Relaxed crystal structures

MgZnS2 (P-4m2), relaxed in r2SCAN:
{"group": "P-4m2", "cell": {"a": 3.901, "c": 5.544}, "sites": [["Zn", "1a", 0, 0, 0], ["Mg", "1c", 0.5, 0.5, 0.5], ["S", "2g", 0, 0.5, 0.2374]]}

MgZnS2 (I-42d), relaxed in r2SCAN:
{"group": "I-42d", "cell": {"a": 5.538, "c": 11.009}, "sites": [["Mg", "4a", 0, 0, 0], ["Zn", "4b", 0, 0, 0.5], ["S", "8d", 0.2655, 0.25, 0.125]]}

MgBeSe2 (I-42d), relaxed in r2SCAN:
{"group": "I-42d", "cell": {"a": 5.644, "c": 10.713}, "sites": [["Mg", "4a", 0, 0, 0], ["Be", "4b", 0, 0, 0.5], ["Se", "8d", 0.2962, 0.25, 0.125]]}

MgZnS2 (P3m1), relaxed in r2SCAN:
{"group": "P3m1", "cell": {"a": 3.91, "c": 6.384}, "sites": [["Zn", "1b", "1/3", "2/3", 0], ["S", "1b", "1/3", "2/3", 0.3659], ["Mg", "1c", "2/3", "1/3", 0.4979], ["S", "1c", "2/3", "1/3", 0.8835]]}

Mg2SeS (P-4m2), relaxed in HSEsol:
{"group": "P-4m2", "cell": {"a": 4.087, "c": 5.767}, "sites": [["S", "1a", 0, 0, 0], ["Se", "1c", 0.5, 0.5, 0.5], ["Mg", "2g", 0, 0.5, 0.2369]]}

Mg4Se3S (P-43m), relaxed in r2SCAN:
{"group": "P-43m", "cell": {"a": 5.875}, "sites": [["S", "1a", 0, 0, 0], ["Se", "3c", 0, 0.5, 0.5], ["Mg", "4e", 0.2435, 0.2435, 0.2435]]}

MgMnS2 (P-4m2), relaxed in r2SCAN:
{"group": "P-4m2", "cell": {"a": 3.964, "c": 5.611}, "sites": [["Mn", "1a", 0, 0, 0], ["Mg", "1c", 0.5, 0.5, 0.5], ["S", "2g", 0, 0.5, 0.2448]]}

MgMnSe2 (P-4m2), relaxed in r2SCAN:
{"group": "P-4m2", "cell": {"a": 4.17, "c": 5.899}, "sites": [["Mn", "1a", 0, 0, 0], ["Mg", "1c", 0.5, 0.5, 0.5], ["Se", "2g", 0, 0.5, 0.2452]]}

Mg2SeS (Pna21), relaxed in r2SCAN:
{"group": "Pna2_1", "cell": {"a": 7.142, "b": 8.249, "c": 6.631}, "sites": [["S", "4a", 0.0803, 0.1257, 0], ["Se", "4a", 0.0863, 0.6242, 0], ["Mg", "4a", 0.0754, 0.118, 0.3706], ["Mg", "4a", 0.0913, 0.632, 0.3889]]}
